Relaxed point defects in HgGa4As4Se (R3m)

Each is one defect in a periodic cell, named by the atoms that it adds and removes. Nearby atoms may have rearranged, and its site needn't be the most stable one. Unless it was free, the lattice is the bulk crystal's, which may come from another functional.

Ga in place of one Se atom (As28Ga29Hg7Se6, charge +1), relaxed in r2SCAN+rVV10:
70
Lattice="-8.0518 -6.9731 0 2.013 -10.4597 0 0 -2.3244 16.7884" pbc="T T T"
Hg -2.11 -10.032 0.022
Hg -4.172 -7.232 0.033
Hg -1.804 -3.336 0.016
Hg -6.082 -11.891 0.126
Hg -3.398 -13.563 0.243
Hg -0.541 -6.706 0.257
As -6.05 -10.464 2.418
As -6.053 -17.419 2.493
As -2.014 -10.403 2.559
As -4.08 -6.94 2.564
As -1.997 -3.467 2.554
As -4.003 -13.888 2.658
As -0.055 -6.938 2.7
Ga -6.041 -15.121 3.285
Ga 0.004 -11.607 3.32
Ga -6.069 -8.164 3.301
Ga -4.063 -11.535 3.383
Ga -2.074 -8.126 3.405
Ga -3.986 -4.632 3.359
Ga 0.049 -4.588 3.389
As -6.041 -15.091 5.753
As -4.023 -11.597 5.827
As -0.001 -11.6 5.773
As -6.053 -8.141 5.76
As -2.054 -8.116 5.836
As -4.006 -4.638 5.8
As -0.005 -4.645 5.812
Ga -4.014 -16.273 6.533
Ga -6.031 -12.782 6.595
Ga -1.996 -12.78 6.589
Ga -4.048 -9.296 6.625
Ga -0.008 -9.284 6.557
Ga -2 -5.806 6.621
Ga 0 -2.338 6.555
As -4.021 -16.271 8.981
As -2.012 -12.806 9.046
As -0.02 -9.302 9.006
As 0.003 -2.366 8.983
As -6.045 -12.791 9.054
As -4.04 -9.301 9.067
As -2.009 -5.816 9.073
Ga -6.033 -17.48 9.655
Ga -4.029 -13.973 9.835
Ga -2.014 -10.491 9.83
Ga -4.031 -6.979 9.828
Ga -1.99 -3.495 9.85
Ga -6.039 -10.473 9.858
Ga 0.013 -7.006 9.862
As -6.043 -17.49 12.055
As -4.062 -13.99 12.303
As -6.051 -10.465 12.323
As -2.035 -10.496 12.299
As -4.027 -6.973 12.286
As 0.02 -7.02 12.33
As -1.987 -3.493 12.321
Ga -6.031 -15.267 13.027
Ga -2.005 -15.113 13.038
Ga 0.044 -11.604 13
Ga -2.011 -8.179 13.041
Ga -6.072 -8.112 13.013
Ga -4.04 -11.665 13.101
Ga 0.015 -4.698 13.126
Ga -6.033 -16.292 15.238
Se -1.746 -14.753 15.449
Se 0.244 -11.262 15.444
Se -4.343 -11.822 15.51
Se -2.315 -8.056 15.467
Se -6.232 -7.666 15.45
Se 0.342 -4.849 15.518
Hg -7.956 -9.486 16.728

Ga in place of one Se atom (As28Ga29Hg7Se6, charge +3), relaxed in r2SCAN+rVV10:
70
Lattice="-8.0518 -6.9731 0 2.013 -10.4597 0 0 -2.3244 16.7884" pbc="T T T"
Hg 0.048 -0.265 0.027
Hg -2.114 -10.196 0.112
Hg -4.056 -7.058 0.089
Hg -2.117 -3.395 0.075
Hg -3.639 -13.664 0.15
Hg -6.042 -10.334 0.171
Hg -0.483 -6.772 0.204
As -6.038 -17.462 2.548
As -4.041 -13.926 2.612
As -1.989 -10.426 2.613
As -4.063 -6.959 2.606
As -0.003 -6.966 2.639
As -2.026 -3.484 2.586
As -6.035 -10.485 2.663
Ga -6.031 -15.161 3.316
Ga -3.986 -11.615 3.393
Ga 0.021 -11.635 3.371
Ga -6.049 -8.147 3.393
Ga -2.039 -8.12 3.396
Ga -4.015 -4.648 3.376
Ga -0.021 -4.649 3.395
As -6.04 -15.104 5.762
As -4.021 -11.616 5.824
As -0.005 -11.613 5.806
As -6.047 -8.133 5.822
As -2.028 -8.117 5.823
As -4.026 -4.641 5.812
As -0.012 -4.642 5.82
Ga -4.021 -16.269 6.569
Ga -6.035 -12.795 6.575
Ga -2.003 -12.792 6.598
Ga -4.025 -9.301 6.598
Ga 0.003 -9.294 6.563
Ga -2.006 -5.814 6.61
Ga -0.002 -2.328 6.589
As -4.005 -16.264 9.011
As -6.039 -12.787 9.029
As -2.01 -12.801 9.045
As -4.016 -9.305 9.04
As -0.008 -9.301 9.011
As 0.001 -2.341 9.028
As -2.009 -5.814 9.061
Ga -6.021 -17.439 9.697
Ga -4.03 -13.965 9.815
Ga -6.024 -10.47 9.804
Ga -1.998 -10.488 9.807
Ga -4.016 -6.994 9.81
Ga 0.026 -7.003 9.813
Ga -1.998 -3.499 9.826
As -6.024 -17.503 12.171
As -4.017 -13.992 12.291
As -6.025 -10.494 12.265
As -1.999 -10.507 12.267
As -4.013 -7.008 12.269
As 0.013 -7.021 12.299
As -1.986 -3.525 12.288
Ga -6.019 -15.18 12.982
Ga -1.983 -15.159 13.002
Ga -4.011 -11.666 12.995
Ga 0.024 -11.669 13.012
Ga -6.013 -8.183 13.008
Ga -2.002 -8.2 13.002
Ga 0.041 -4.697 13.024
Ga -6.014 -16.649 15.111
Se -1.937 -14.827 15.42
Se -4.124 -11.623 15.435
Se -2.19 -8.05 15.424
Se -6.164 -7.934 15.449
Se 0.023 -4.84 15.449
Se 0.195 -11.424 15.458

Ga in place of one Se atom (As28Ga29Hg7Se6, charge -1), loosely relaxed in r2SCAN+rVV10:
70
Lattice="-8.0518 -6.9731 0 2.013 -10.4597 0 0 -2.3244 16.7884" pbc="T T T"
Hg -4.09 -13.605 0.028
Hg 0.095 -6.349 0.045
Hg -6.438 -10.892 0.211
As -6.009 -17.424 2.499
As -1.989 -10.452 2.504
As -4.015 -7.005 2.523
As -1.967 -3.517 2.532
As -3.957 -13.961 2.572
As -0.007 -6.985 2.568
As -6.024 -10.468 2.683
Ga -6.001 -15.107 3.307
Ga -3.972 -11.659 3.349
Ga 0.04 -11.634 3.264
Ga -1.997 -8.166 3.348
Ga -3.971 -4.678 3.319
Ga -6.022 -8.128 3.352
Ga 0.023 -4.703 3.42
As 0.019 -11.617 5.739
As -6.037 -15.107 5.776
As -4.004 -11.617 5.807
As -6.04 -8.126 5.803
As -2.022 -8.139 5.807
As -4.005 -4.662 5.78
As -0.014 -4.659 5.848
Ga -4.011 -16.267 6.578
Ga -6.02 -12.795 6.594
Ga -1.973 -12.794 6.559
Ga -4.021 -9.305 6.609
Ga 0.008 -9.313 6.582
Ga -2.016 -5.829 6.622
Ga 0.008 -2.335 6.581
As -4.028 -16.268 9.02
As -6.042 -12.79 9.047
As -1.998 -12.782 9.009
As -0.014 -9.308 9.04
As -0.002 -2.337 9.022
As -4.033 -9.295 9.062
As -2.04 -5.799 9.058
Ga -6.029 -17.462 9.802
Ga -3.997 -13.954 9.81
Ga -0.023 -6.98 9.827
Ga -6.036 -10.474 9.859
Ga -2.018 -10.486 9.868
Ga -4.037 -6.975 9.866
Ga -2.005 -3.478 9.867
As -6.04 -17.448 12.227
As -4.027 -13.969 12.236
As -6.056 -10.467 12.314
As -2.047 -10.473 12.33
As -4.048 -6.96 12.309
As -0.046 -6.974 12.262
As -2.016 -3.46 12.32
Ga -6.07 -15.127 12.971
Ga -2.004 -15.103 13.115
Ga -4.054 -11.686 13.099
Ga 0.017 -11.591 13.104
Ga -6.046 -8.146 13.108
Ga -2.041 -8.145 13.1
Ga -0.009 -4.67 13.1
Ga -5.856 -15.179 15.308
Se -1.832 -14.92 15.502
Se -4.262 -12.025 15.502
Se 0.171 -11.23 15.51
Se -2.231 -8.321 15.489
Se -5.939 -8.014 15.506
Se -0.02 -4.64 15.503
Hg -1.86 -12.486 16.728
Hg -7.993 -9.239 16.711
Hg -4.279 -9.689 16.774
Hg -2.086 -5.975 16.76

Ga in place of one Se atom (As28Ga29Hg7Se6, charge -3), loosely relaxed in r2SCAN+rVV10:
70
Lattice="-8.0518 -6.9731 0 2.013 -10.4597 0 0 -2.3244 16.7884" pbc="T T T"
Hg -4.427 -13.698 0.158
Hg -6.087 -10.913 0.23
Hg 0.337 -6.71 0.195
As -6.041 -17.384 2.464
As -2.034 -10.465 2.48
As -4.033 -6.967 2.481
As -1.979 -3.485 2.494
As -3.995 -13.952 2.683
As -6.037 -10.417 2.746
As -0.048 -6.973 2.719
Ga 0.016 -11.61 3.247
Ga -2.056 -8.175 3.334
Ga -6.046 -8.075 3.337
Ga -3.971 -4.662 3.315
Ga -6.034 -15.105 3.38
Ga -4.002 -11.629 3.399
Ga 0.003 -4.642 3.422
As 0.01 -11.607 5.726
As -6.039 -15.123 5.821
As -4.01 -11.618 5.839
As -2.052 -8.155 5.798
As -6.043 -8.098 5.797
As -4.001 -4.656 5.784
As -0.02 -4.638 5.85
Ga -4.001 -16.263 6.61
Ga -6.033 -12.796 6.588
Ga -1.971 -12.789 6.567
Ga -4.042 -9.302 6.621
Ga -0.01 -9.308 6.578
Ga -2.016 -5.835 6.608
Ga 0.003 -2.31 6.581
As -4.023 -16.253 9.046
As -6.043 -12.784 9.035
As -1.992 -12.773 9.009
As -0.01 -9.295 9.022
As -2.039 -5.812 9.039
As -0.005 -2.315 9.022
As -4.045 -9.29 9.061
Ga -6.034 -17.441 9.836
Ga -3.992 -13.933 9.835
Ga -2.009 -10.459 9.841
Ga -0.019 -6.973 9.835
Ga -2.004 -3.492 9.842
Ga -6.046 -10.47 9.85
Ga -4.033 -6.974 9.879
As -6.041 -17.439 12.254
As -4.018 -13.943 12.251
As -6.047 -10.489 12.277
As -1.992 -10.454 12.271
As -4.043 -6.977 12.303
As -0.018 -6.978 12.255
As -2.017 -3.5 12.272
Ga -6.035 -15.111 13.048
Ga -2.003 -15.114 13.106
Ga 0.016 -11.652 13.078
Ga -3.994 -11.622 13.069
Ga -6.045 -8.178 13.083
Ga -2.021 -8.144 13.107
Ga -0.008 -4.666 13.091
Ga -6.083 -15.089 15.378
Se -4.131 -11.76 15.43
Se -0.05 -11.479 15.45
Se -2.024 -15.219 15.485
Se -2.003 -8.237 15.482
Se -5.978 -8.01 15.45
Se 0.12 -4.621 15.463
Hg -6.041 -19.668 16.633
Hg -1.981 -12.836 16.659
Hg -4.082 -9.433 16.676
Hg -1.924 -5.84 16.68

Ga in place of one Hg atom (As28Ga29Hg6Se7, charge +1), relaxed in r2SCAN+rVV10:
70
Lattice="-8.0518 -6.9731 0 2.013 -10.4597 0 0 -2.3244 16.7884" pbc="T T T"
Hg -5.95 -10.46 0.045
Hg -4.078 -13.901 0.058
Hg -2.062 -10.538 0.052
Hg -3.966 -6.983 0.061
Hg -0.005 -6.934 0.053
Hg -2.063 -3.498 0.063
As -6.049 -17.427 2.261
As -4.035 -13.94 2.58
As -6.046 -10.46 2.569
As -2.032 -10.455 2.574
As -4.032 -6.956 2.579
As -0.019 -6.971 2.575
As -2.013 -3.484 2.582
Ga -6.043 -15.153 3.269
Ga 0.028 -11.602 3.269
Ga -6.068 -8.124 3.267
Ga -4.031 -11.629 3.369
Ga -2.02 -8.143 3.358
Ga 0.007 -4.659 3.358
Ga -4.02 -4.646 3.361
As -6.048 -15.128 5.742
As 0.02 -11.595 5.743
As -6.064 -8.116 5.741
As -4.032 -11.62 5.808
As -2.022 -8.13 5.805
As -4.032 -4.641 5.807
As -0.009 -4.644 5.805
Ga -4.031 -16.276 6.581
Ga -6.041 -12.81 6.567
Ga -1.984 -12.775 6.565
Ga -4.041 -9.294 6.574
Ga 0.005 -9.299 6.591
Ga -2.013 -5.817 6.604
Ga 0.006 -2.319 6.578
As -4.034 -16.267 9.035
As -6.045 -12.787 9.026
As -2.004 -12.776 9.024
As -4.032 -9.297 9.036
As 0.002 -9.283 9.049
As -0.002 -2.317 9.032
As -2.031 -5.811 9.061
Ga -6.035 -17.44 9.837
Ga -4.017 -13.947 9.821
Ga -6.036 -10.47 9.825
Ga -1.996 -10.467 9.836
Ga -2.003 -3.489 9.835
Ga -4.042 -6.991 9.854
Ga 0.004 -6.964 9.853
As -6.042 -17.434 12.303
As -4.023 -13.941 12.279
As -6.04 -10.468 12.294
As -1.992 -10.463 12.308
As -4.047 -6.99 12.324
As -0.002 -6.952 12.321
As -2.013 -3.49 12.303
Ga -6.027 -15.108 13.061
Ga -2.014 -15.122 13.064
Ga -4.005 -11.629 13.06
Ga 0.029 -11.648 13.101
Ga -6.061 -8.168 13.096
Ga -2.006 -8.147 13.07
Ga 0.009 -4.631 13.106
Se -6.061 -15.079 15.473
Se -2.041 -15.149 15.473
Se -3.985 -11.596 15.472
Se -2.008 -8.118 15.482
Se 0.063 -11.677 15.573
Se -6.121 -8.184 15.57
Se 0.002 -4.55 15.578
Ga -0.002 -2.318 16.518
